Relaxed structures from a DFT study of these cases:
- bis(ethylbenzene)molybdenum adsorbed on a full inhibitor layer of trimethoxy(propyl)silane (bound by Si(nPr)(OMe)3 → SiC5H13O2* + CH3O*; 1.7 per nm²) on bare TiN(100)
- the reaction Mo(PhEt)2 → C16H19Mo* + H* (by C-H scission, on the surface's metal atoms; Mo(PhEt)2 = bis(ethylbenzene)molybdenum) at a full inhibitor layer of trimethoxy(propyl)silane (bound by Si(nPr)(OMe)3 → SiC5H13O2* + CH3O*; 1.7 per nm²) on bare TiN(100)
- the reaction Mo(PhEt)2 → Mo(PhEt)* + PhEt* (Mo(PhEt)2 = bis(ethylbenzene)molybdenum) at a full inhibitor layer of trimethoxy(propyl)silane (bound by Si(nPr)(OMe)3 → SiC5H13O2* + CH3O*; 1.7 per nm²) on bare TiN(100)
- the reaction [CH3O]* + Mo(PhEt)2 → [CH3O]Mo(PhEt)* + PhEt (Mo(PhEt)2 = bis(ethylbenzene)molybdenum) at a full inhibitor layer of trimethoxy(propyl)silane (bound by Si(nPr)(OMe)3 → SiC5H13O2* + CH3O*; 1.7 per nm²) on bare TiN(100)
- bis(ethylbenzene)molybdenum adsorbed on a full inhibitor layer of trimethoxy(propyl)silane (bound by Si(nPr)(OMe)3 → SiC5H13O2* + CH3O*; 1.7 per nm²), less one molecule per cell, on bare TiN(100)
- the reaction Mo(PhEt)2 → C16H19Mo* + H* (by C-H scission, on the surface's metal atoms; Mo(PhEt)2 = bis(ethylbenzene)molybdenum) at a full inhibitor layer of trimethoxy(propyl)silane (bound by Si(nPr)(OMe)3 → SiC5H13O2* + CH3O*; 1.7 per nm²), less one molecule per cell, on bare TiN(100)
- the reaction Mo(PhEt)2 → Mo(PhEt)* + PhEt* (Mo(PhEt)2 = bis(ethylbenzene)molybdenum) at a full inhibitor layer of trimethoxy(propyl)silane (bound by Si(nPr)(OMe)3 → SiC5H13O2* + CH3O*; 1.7 per nm²), less one molecule per cell, on bare TiN(100)
- the reaction [CH3O]* + Mo(PhEt)2 → [CH3O]Mo(PhEt)* + PhEt (Mo(PhEt)2 = bis(ethylbenzene)molybdenum) at a full inhibitor layer of trimethoxy(propyl)silane (bound by Si(nPr)(OMe)3 → SiC5H13O2* + CH3O*; 1.7 per nm²), less one molecule per cell, on bare TiN(100)

They can include metastable forms and reference structures, such as a clean host or a free molecule. Learned potentials proposed many of the starting structures, and made any amorphous part.

A slab (C28H52MoN80O6Si2Ti80), relaxed in r2SCAN+rVV10 with the first 80 atoms held:
249
Lattice="13.3585 0 0 0 13.3585 0 0 0 27.5" pbc="T T F"
N 0 0 6
N 6.679 0 6
Ti 4.676 0.668 6
Ti 11.355 0.668 6
N 2.672 1.336 6
N 9.351 1.336 6
Ti 0.668 2.004 6
Ti 7.347 2.004 6
N 5.343 2.672 6
N 12.023 2.672 6
Ti 3.34 3.34 6
Ti 10.019 3.34 6
N 1.336 4.008 6
N 8.015 4.008 6
Ti 6.011 4.676 6
Ti 12.691 4.676 6
N 4.008 5.343 6
N 10.687 5.343 6
Ti 2.004 6.011 6
Ti 8.683 6.011 6
N 0 6.679 6
N 6.679 6.679 6
Ti 4.676 7.347 6
Ti 11.355 7.347 6
N 2.672 8.015 6
N 9.351 8.015 6
Ti 0.668 8.683 6
Ti 7.347 8.683 6
N 5.343 9.351 6
N 12.023 9.351 6
Ti 3.34 10.019 6
Ti 10.019 10.019 6
N 1.336 10.687 6
N 8.015 10.687 6
Ti 6.011 11.355 6
Ti 12.691 11.355 6
N 4.008 12.023 6
N 10.687 12.023 6
Ti 2.004 12.691 6
Ti 8.683 12.691 6
Ti 0 0 8.112
Ti 6.679 0 8.112
N 4.676 0.668 8.112
N 11.355 0.668 8.112
Ti 2.672 1.336 8.112
Ti 9.351 1.336 8.112
N 0.668 2.004 8.112
N 7.347 2.004 8.112
Ti 5.343 2.672 8.112
Ti 12.023 2.672 8.112
N 3.34 3.34 8.112
N 10.019 3.34 8.112
Ti 1.336 4.008 8.112
Ti 8.015 4.008 8.112
N 6.011 4.676 8.112
N 12.691 4.676 8.112
Ti 4.008 5.343 8.112
Ti 10.687 5.343 8.112
N 2.004 6.011 8.112
N 8.683 6.011 8.112
Ti 0 6.679 8.112
Ti 6.679 6.679 8.112
N 4.676 7.347 8.112
N 11.355 7.347 8.112
Ti 2.672 8.015 8.112
Ti 9.351 8.015 8.112
N 0.668 8.683 8.112
N 7.347 8.683 8.112
Ti 5.343 9.351 8.112
Ti 12.023 9.351 8.112
N 3.34 10.019 8.112
N 10.019 10.019 8.112
Ti 1.336 10.687 8.112
Ti 8.015 10.687 8.112
N 6.011 11.355 8.112
N 12.691 11.355 8.112
Ti 4.008 12.023 8.112
Ti 10.687 12.023 8.112
N 2.004 12.691 8.112
N 8.683 12.691 8.112
Ti 11.346 0.637 10.204
Ti 4.689 0.671 10.242
N 2.671 1.335 10.237
N 9.345 1.336 10.234
Ti 0.666 2.002 10.201
Ti 7.334 2 10.201
N 5.343 2.67 10.231
N 12.029 2.669 10.231
Ti 10.022 3.335 10.222
Ti 3.356 3.35 10.216
N 1.338 4.005 10.233
N 8.004 4.004 10.235
Ti 5.975 4.673 10.216
Ti 12.694 4.704 10.213
N 10.691 5.351 10.231
Ti 2.02 6.008 10.218
Ti 8.688 6.015 10.227
N 0.009 6.68 10.236
N 6.677 6.68 10.234
Ti 4.677 7.345 10.209
Ti 11.364 7.355 10.197
N 2.669 8.017 10.227
N 9.35 8.026 10.242
Ti 0.641 8.676 10.244
Ti 7.322 8.695 10.223
N 5.343 9.347 10.228
Ti 3.378 10.005 10.213
Ti 10.048 10.035 10.229
N 1.337 10.682 10.241
N 8.019 10.687 10.242
Ti 6.002 11.353 10.236
Ti 12.66 11.354 10.227
N 4.006 12.021 10.249
Ti 2.006 12.682 10.216
Ti 8.689 12.693 10.226
N 0.002 13.356 10.231
N 4.003 5.347 10.261
N 12.02 9.352 10.254
N 10.68 12.024 10.273
N 6.683 13.353 10.254
Ti 2.649 1.307 12.217
Ti 9.449 1.326 12.217
Ti 12.053 2.69 12.209
Ti 1.351 3.981 12.22
Ti 8.046 4.103 12.209
Ti 10.663 5.255 12.213
Ti 6.658 6.672 12.22
Ti 2.683 8.034 12.205
Ti 9.251 8.025 12.226
Ti 1.367 10.686 12.218
Ti 8.039 10.685 12.227
Ti 13.345 13.351 12.222
N 11.367 0.693 12.335
Ti 5.212 2.735 12.265
N 6.021 4.683 12.322
Ti 0.121 6.619 12.272
N 4.669 7.347 12.3
Ti 12.048 9.494 12.299
N 3.321 10.012 12.342
Ti 3.989 12.005 12.255
Ti 6.639 13.23 12.292
N 4.665 0.664 12.374
N 0.667 1.998 12.383
N 3.315 3.327 12.366
N 10.026 3.337 12.392
N 12.694 4.663 12.357
N 2.01 6.014 12.387
N 8.678 6.018 12.405
N 0.673 8.69 12.378
N 7.355 8.68 12.393
Ti 5.358 9.357 12.391
N 10.011 10.014 12.374
N 6.015 11.339 12.398
N 12.708 11.371 12.378
N 2.002 12.685 12.398
N 8.671 12.702 12.359
Ti 3.985 5.38 12.5
Ti 10.651 12.045 12.518
N 7.385 2.042 12.658
N 11.319 7.318 12.684
Si 7.046 1.92 14.308
Si 11.659 7.423 14.333
O 5.556 2.657 14.438
O 4.135 5.436 14.416
O 10.747 12.222 14.43
O 13.148 6.668 14.507
O 6.783 0.31 14.609
H 3.391 7.949 14.639
O 11.917 9.033 14.633
C 5.19 9.179 14.598
H 10.111 2.232 14.669
H 5.847 6.562 14.757
H 8.638 7.519 14.771
H 4.406 11.327 14.8
H 2.688 12.913 14.813
H 11.827 0.561 14.912
H 12.759 12.412 14.887
H 6.009 4.816 15.022
H 3.921 1.629 15.143
C 5.311 5.657 15.112
H 6.931 10.367 15.066
H 1.206 10.951 15.1
C 11.768 12.841 15.131
H 10.308 5.636 15.208
H 1.085 8.114 15.236
C 4.143 8.466 15.227
H 8.281 3.729 15.321
H 1.675 6.429 15.258
C 4.531 2.498 15.406
H 3.92 3.4 15.383
C 0.806 7.071 15.42
H 8.214 12.373 15.351
C 6.134 9.771 15.5
C 9.612 2.061 15.632
C 8.204 2.66 15.563
C 10.478 6.667 15.557
C 9.124 7.358 15.744
C 7.323 12.915 15.689
H 9.572 0.977 15.759
H 10.801 10.353 15.755
C 2.698 12.386 15.761
C 11.679 9.715 15.863
C 1.878 11.25 15.897
H 6.549 12.228 16.026
H 7.96 5.584 16.138
H 12.539 10.348 16.086
H 5.115 5.826 16.183
H 9.267 8.356 16.172
H 11.631 12.733 16.219
Mo 4.007 10.532 16.284
H 4.964 2.359 16.403
H 7.603 0.213 16.519
H 10.979 6.555 16.529
H 0.452 6.959 16.451
H 4.324 0.198 16.599
H 7.723 2.631 16.553
H 10.553 3.76 16.596
C 8.183 6.539 16.616
C 4.085 8.291 16.628
C 10.46 2.68 16.736
H 11.544 8.999 16.68
H 11.465 2.255 16.751
H 7.234 7.05 16.784
C 3.637 12.741 16.766
C 6.127 9.642 16.905
H 3.282 7.71 17.069
C 1.93 10.52 17.114
H 8.041 10.534 17.085
H 1.303 9.65 17.257
C 5.068 8.876 17.466
H 8.638 6.32 17.587
H 10.006 2.514 17.718
C 7.224 10.245 17.753
C 3.681 12.043 17.999
C 2.771 10.97 18.17
H 6.865 11.172 18.209
H 8.192 8.422 18.436
H 4.991 8.757 18.54
H 5.512 12.878 18.651
C 7.767 9.334 18.851
H 2.829 10.372 19.071
C 4.567 12.556 19.1
H 8.549 9.85 19.411
H 4.106 0.11 19.499
H 6.993 9.045 19.564
H 5.253 10.652 19.888
C 4.83 11.591 20.247
H 3.916 11.362 20.796
H 5.536 12.026 20.955

A slab (C28H52MoN80O6Si2Ti80), relaxed in r2SCAN+rVV10 with the first 80 atoms held:
249
Lattice="13.3585 0 0 0 13.3585 0 0 0 27.5" pbc="T T F"
N 0 0 6
N 6.679 0 6
Ti 4.676 0.668 6
Ti 11.355 0.668 6
N 2.672 1.336 6
N 9.351 1.336 6
Ti 0.668 2.004 6
Ti 7.347 2.004 6
N 5.343 2.672 6
N 12.023 2.672 6
Ti 3.34 3.34 6
Ti 10.019 3.34 6
N 1.336 4.008 6
N 8.015 4.008 6
Ti 6.011 4.676 6
Ti 12.691 4.676 6
N 4.008 5.343 6
N 10.687 5.343 6
Ti 2.004 6.011 6
Ti 8.683 6.011 6
N 0 6.679 6
N 6.679 6.679 6
Ti 4.676 7.347 6
Ti 11.355 7.347 6
N 2.672 8.015 6
N 9.351 8.015 6
Ti 0.668 8.683 6
Ti 7.347 8.683 6
N 5.343 9.351 6
N 12.023 9.351 6
Ti 3.34 10.019 6
Ti 10.019 10.019 6
N 1.336 10.687 6
N 8.015 10.687 6
Ti 6.011 11.355 6
Ti 12.691 11.355 6
N 4.008 12.023 6
N 10.687 12.023 6
Ti 2.004 12.691 6
Ti 8.683 12.691 6
Ti 0 0 8.112
Ti 6.679 0 8.112
N 4.676 0.668 8.112
N 11.355 0.668 8.112
Ti 2.672 1.336 8.112
Ti 9.351 1.336 8.112
N 0.668 2.004 8.112
N 7.347 2.004 8.112
Ti 5.343 2.672 8.112
Ti 12.023 2.672 8.112
N 3.34 3.34 8.112
N 10.019 3.34 8.112
Ti 1.336 4.008 8.112
Ti 8.015 4.008 8.112
N 6.011 4.676 8.112
N 12.691 4.676 8.112
Ti 4.008 5.343 8.112
Ti 10.687 5.343 8.112
N 2.004 6.011 8.112
N 8.683 6.011 8.112
Ti 0 6.679 8.112
Ti 6.679 6.679 8.112
N 4.676 7.347 8.112
N 11.355 7.347 8.112
Ti 2.672 8.015 8.112
Ti 9.351 8.015 8.112
N 0.668 8.683 8.112
N 7.347 8.683 8.112
Ti 5.343 9.351 8.112
Ti 12.023 9.351 8.112
N 3.34 10.019 8.112
N 10.019 10.019 8.112
Ti 1.336 10.687 8.112
Ti 8.015 10.687 8.112
N 6.011 11.355 8.112
N 12.691 11.355 8.112
Ti 4.008 12.023 8.112
Ti 10.687 12.023 8.112
N 2.004 12.691 8.112
N 8.683 12.691 8.112
N 6.686 -0.001 10.242
Ti 11.341 0.639 10.201
Ti 4.685 0.669 10.231
N 2.668 1.337 10.232
N 9.344 1.337 10.231
Ti 0.663 2.001 10.199
Ti 7.332 2.006 10.214
N 5.341 2.673 10.233
N 12.026 2.665 10.229
Ti 10.02 3.339 10.225
Ti 3.361 3.36 10.212
N 1.339 4.005 10.224
N 7.999 4.004 10.239
Ti 5.974 4.678 10.227
Ti 12.69 4.694 10.208
N 10.688 5.348 10.225
Ti 2.023 6.015 10.205
Ti 8.681 6.006 10.231
N 0.013 6.68 10.217
N 6.672 6.679 10.241
Ti 4.665 7.34 10.227
Ti 11.362 7.348 10.22
N 9.35 8.021 10.243
Ti 0.662 8.689 10.243
Ti 7.33 8.686 10.211
N 12.022 9.348 10.248
Ti 10.041 10.036 10.214
N 8.015 10.684 10.236
Ti 12.668 11.348 10.218
Ti 5.997 11.364 10.23
N 4.007 12.019 10.245
Ti 2.012 12.667 10.21
Ti 8.693 12.689 10.214
N 0.003 13.354 10.224
N 4.003 5.347 10.274
N 2.673 8.029 10.267
N 5.343 9.35 10.276
Ti 3.36 10.014 10.274
N 1.341 10.683 10.264
N 10.684 12.021 10.263
Ti 13.339 0.001 12.208
Ti 2.637 1.315 12.209
Ti 9.447 1.327 12.207
Ti 12.046 2.68 12.211
Ti 1.345 3.982 12.203
Ti 8.04 4.103 12.219
Ti 10.66 5.242 12.208
Ti 0.112 6.625 12.241
Ti 6.647 6.676 12.238
Ti 9.254 8.024 12.225
Ti 8.045 10.682 12.221
N 11.36 0.685 12.34
Ti 5.211 2.717 12.27
N 3.309 3.324 12.348
N 4.668 7.34 12.316
Ti 2.677 8.008 12.297
N 0.644 8.685 12.332
Ti 12.024 9.454 12.274
N 3.352 10.021 12.347
Ti 1.335 10.701 12.328
N 6.044 11.35 12.349
N 12.694 11.363 12.326
Ti 4.004 12.078 12.314
N 1.983 12.719 12.34
N 8.686 12.7 12.328
Ti 6.662 13.243 12.273
N 4.668 0.671 12.36
N 0.661 2.001 12.38
N 10.02 3.328 12.406
N 6.013 4.681 12.36
N 12.692 4.656 12.355
N 2.004 6.014 12.353
N 8.679 6.018 12.402
N 7.352 8.682 12.37
Ti 5.404 9.388 12.41
N 10.008 10.006 12.359
Ti 10.664 12.023 12.502
N 7.376 2.053 12.642
Ti 3.981 5.358 12.58
N 11.333 7.293 12.642
H 4.15 11.737 14.177
Si 7.035 1.894 14.297
Si 11.656 7.238 14.312
O 3.913 5.312 14.419
O 13.244 6.697 14.386
H 0.196 10.851 14.437
O 10.846 12.096 14.401
O 5.472 2.441 14.503
Mo 3.274 10.196 14.474
O 6.936 0.249 14.581
H 4.778 7.264 14.679
O 11.619 8.828 14.725
H 12.689 13.006 14.717
H 9.021 0.067 14.815
H 0.792 8.461 14.83
C 5.336 9.341 14.862
H 8.104 11.945 14.907
H 3.504 2.193 14.992
H 1.615 5.831 15.011
C 1.085 10.592 15.008
H 4.479 0.695 15.068
H 8.719 5.896 15.109
H 10.999 5.068 15.203
C 5.446 7.962 15.161
H 1.786 12.64 15.231
C 11.675 12.901 15.158
C 8.09 12.995 15.182
H 11.281 0.57 15.263
C 4.468 1.766 15.275
H 0.152 4.838 15.267
C 0.566 5.851 15.309
C 1.377 9.232 15.295
H 9.182 2.375 15.371
H 8.144 3.77 15.392
H 6.168 11.253 15.369
C 10.821 6.108 15.521
C 1.939 11.608 15.52
C 8.146 2.686 15.556
C 6.235 10.186 15.56
C 4.005 4.968 15.751
H 10.868 10.354 15.841
C 9.359 6.315 15.891
H 9.116 7.379 15.907
H 3.192 4.287 16.046
H 4.957 4.463 15.97
C 11.401 9.42 16.009
C 6.33 7.477 16.112
C 2.436 8.899 16.175
H 11.823 12.486 16.167
H 4.638 1.953 16.338
H 0.474 6.247 16.323
H 6.352 6.413 16.326
H 8.024 13.101 16.261
H 3.942 5.859 16.391
H 11.437 6.216 16.428
H 2.664 7.863 16.391
H 12.359 9.616 16.494
C 2.929 11.265 16.496
H 10.8 8.756 16.637
C 7.108 9.719 16.555
C 7.135 8.354 16.828
H 8.718 11.128 16.756
C 3.145 9.929 16.855
H 3.547 12.037 16.94
H 6.989 1.543 17.03
C 7.728 2.353 17.011
C 9.055 5.692 17.246
H 9.384 4.653 17.265
H 7.22 3.219 17.444
C 7.983 10.625 17.39
H 9.393 1.052 17.499
H 7.993 5.711 17.493
H 7.776 7.99 17.623
H 6.51 12.22 17.586
H 4.635 8.672 17.708
C 8.902 1.944 17.894
H 9.656 2.731 17.947
H 9.593 6.217 18.041
C 4.079 9.574 17.966
H 8.567 10.001 18.074
H 4.808 10.373 18.097
C 7.215 11.664 18.208
H 7.896 12.38 18.676
H 8.575 1.725 18.913
H 6.641 11.183 19.002
H 2.585 8.544 19.164
C 3.308 9.356 19.27
H 2.757 10.255 19.555
H 3.987 9.098 20.085

A slab (C12H32N80O6Si2Ti80), relaxed in r2SCAN+rVV10 with the first 80 atoms held:
212
Lattice="13.3585 0 0 0 13.3585 0 0 0 25" pbc="T T F"
N 0 0 6
N 6.679 0 6
Ti 4.676 0.668 6
Ti 11.355 0.668 6
N 2.672 1.336 6
N 9.351 1.336 6
Ti 0.668 2.004 6
Ti 7.347 2.004 6
N 5.343 2.672 6
N 12.023 2.672 6
Ti 3.34 3.34 6
Ti 10.019 3.34 6
N 1.336 4.008 6
N 8.015 4.008 6
Ti 6.011 4.676 6
Ti 12.691 4.676 6
N 4.008 5.343 6
N 10.687 5.343 6
Ti 2.004 6.011 6
Ti 8.683 6.011 6
N 0 6.679 6
N 6.679 6.679 6
Ti 4.676 7.347 6
Ti 11.355 7.347 6
N 2.672 8.015 6
N 9.351 8.015 6
Ti 0.668 8.683 6
Ti 7.347 8.683 6
N 5.343 9.351 6
N 12.023 9.351 6
Ti 3.34 10.019 6
Ti 10.019 10.019 6
N 1.336 10.687 6
N 8.015 10.687 6
Ti 6.011 11.355 6
Ti 12.691 11.355 6
N 4.008 12.023 6
N 10.687 12.023 6
Ti 2.004 12.691 6
Ti 8.683 12.691 6
Ti 0 0 8.112
Ti 6.679 0 8.112
N 4.676 0.668 8.112
N 11.355 0.668 8.112
Ti 2.672 1.336 8.112
Ti 9.351 1.336 8.112
N 0.668 2.004 8.112
N 7.347 2.004 8.112
Ti 5.343 2.672 8.112
Ti 12.023 2.672 8.112
N 3.34 3.34 8.112
N 10.019 3.34 8.112
Ti 1.336 4.008 8.112
Ti 8.015 4.008 8.112
N 6.011 4.676 8.112
N 12.691 4.676 8.112
Ti 4.008 5.343 8.112
Ti 10.687 5.343 8.112
N 2.004 6.011 8.112
N 8.683 6.011 8.112
Ti 0 6.679 8.112
Ti 6.679 6.679 8.112
N 4.676 7.347 8.112
N 11.355 7.347 8.112
Ti 2.672 8.015 8.112
Ti 9.351 8.015 8.112
N 0.668 8.683 8.112
N 7.347 8.683 8.112
Ti 5.343 9.351 8.112
Ti 12.023 9.351 8.112
N 3.34 10.019 8.112
N 10.019 10.019 8.112
Ti 1.336 10.687 8.112
Ti 8.015 10.687 8.112
N 6.011 11.355 8.112
N 12.691 11.355 8.112
Ti 4.008 12.023 8.112
Ti 10.687 12.023 8.112
N 2.004 12.691 8.112
N 8.683 12.691 8.112
N 6.685 0.002 10.242
Ti 11.348 0.635 10.205
Ti 4.686 0.677 10.236
N 2.669 1.34 10.237
N 9.347 1.336 10.236
Ti 0.665 2.002 10.202
Ti 7.334 1.997 10.207
N 5.343 2.671 10.241
N 12.028 2.668 10.235
Ti 10.022 3.338 10.224
Ti 3.359 3.358 10.22
N 1.338 4.006 10.233
N 8.004 4.002 10.238
Ti 5.979 4.67 10.219
Ti 12.695 4.703 10.221
N 10.691 5.351 10.237
Ti 2.018 6.01 10.215
Ti 8.685 6.011 10.231
N 0.007 6.68 10.235
N 6.676 6.678 10.232
Ti 4.668 7.317 10.202
Ti 11.36 7.355 10.196
N 2.672 8.017 10.236
N 9.358 8.022 10.241
Ti 0.644 8.673 10.24
Ti 7.351 8.684 10.215
N 5.344 9.345 10.235
N 12.021 9.35 10.246
Ti 3.344 10.013 10.207
Ti 10.047 10.037 10.225
N 1.331 10.684 10.239
N 8.018 10.685 10.236
Ti 12.666 11.349 10.227
Ti 6.01 11.376 10.227
N 4.003 12.023 10.233
Ti 2.002 12.687 10.208
Ti 8.69 12.69 10.222
N 0.001 13.356 10.23
N 4.004 5.343 10.265
N 10.683 12.023 10.27
Ti 2.648 1.306 12.218
Ti 9.45 1.323 12.213
Ti 12.047 2.687 12.217
Ti 1.352 3.979 12.219
Ti 8.045 4.096 12.216
Ti 10.66 5.254 12.221
Ti 6.656 6.672 12.218
Ti 2.69 8.033 12.223
Ti 9.248 8.026 12.232
Ti 5.357 9.368 12.224
Ti 1.367 10.687 12.221
Ti 8.037 10.683 12.22
Ti 3.983 12.016 12.222
Ti 13.344 13.35 12.222
N 11.365 0.686 12.342
Ti 5.219 2.732 12.282
N 6.019 4.682 12.337
Ti 0.126 6.626 12.269
N 4.679 7.366 12.34
Ti 12.047 9.485 12.293
N 8.672 12.699 12.348
Ti 6.629 13.224 12.281
N 4.662 0.662 12.365
N 0.666 1.997 12.383
N 3.317 3.325 12.37
N 10.024 3.331 12.405
N 12.696 4.667 12.376
N 2.01 6.013 12.372
N 8.675 6.015 12.405
N 0.678 8.691 12.361
N 7.336 8.682 12.395
N 3.339 10.016 12.387
N 10.007 10.013 12.363
N 6.001 11.334 12.403
N 12.711 11.367 12.374
N 2.002 12.689 12.387
Ti 3.986 5.379 12.525
Ti 10.656 12.029 12.528
N 7.381 2.026 12.646
N 11.309 7.316 12.689
Si 7.07 1.837 14.302
Si 11.707 7.448 14.329
O 4.082 5.414 14.419
O 10.753 12.158 14.425
O 5.597 2.596 14.494
O 13.213 6.748 14.511
O 11.976 9.084 14.517
O 6.755 0.216 14.553
H 8.732 7.588 14.66
H 5.497 6.829 14.949
H 12.644 12.898 14.86
H 6.036 5.135 15.025
H 8.534 12.577 15.039
H 11.308 0.664 15.137
H 4.054 1.375 15.135
H 8.757 3.407 15.07
H 13.13 4.762 15.117
H 1.355 5.577 15.248
C 5.17 5.798 15.186
H 0.572 9.332 15.151
C 11.583 12.955 15.188
H 7.007 11.699 15.318
C 4.562 2.298 15.431
H 3.87 3.14 15.415
C 0.278 5.696 15.38
H 10.319 5.757 15.422
C 12.918 9.625 15.442
H 12.815 10.707 15.415
C 7.5 12.67 15.384
H 9.17 1.787 15.549
C 8.328 2.493 15.506
C 10.522 6.82 15.616
C 9.205 7.604 15.654
H 9.411 8.656 15.875
H 11.561 12.65 16.246
H 4.927 5.775 16.26
H 4.979 2.175 16.433
H 0.06 5.956 16.418
H 7.935 6.01 16.383
H 7.473 13.012 16.421
H 12.711 9.262 16.454
H 11.002 6.856 16.604
C 8.205 7.035 16.651
H 7.287 7.624 16.676
C 7.822 2.798 16.921
H 7.036 3.559 16.863
H 7.353 1.909 17.357
H 9.411 4.177 17.429
H 8.626 7.016 17.66
C 8.94 3.279 17.837
H 9.714 2.515 17.936
H 8.571 3.519 18.836
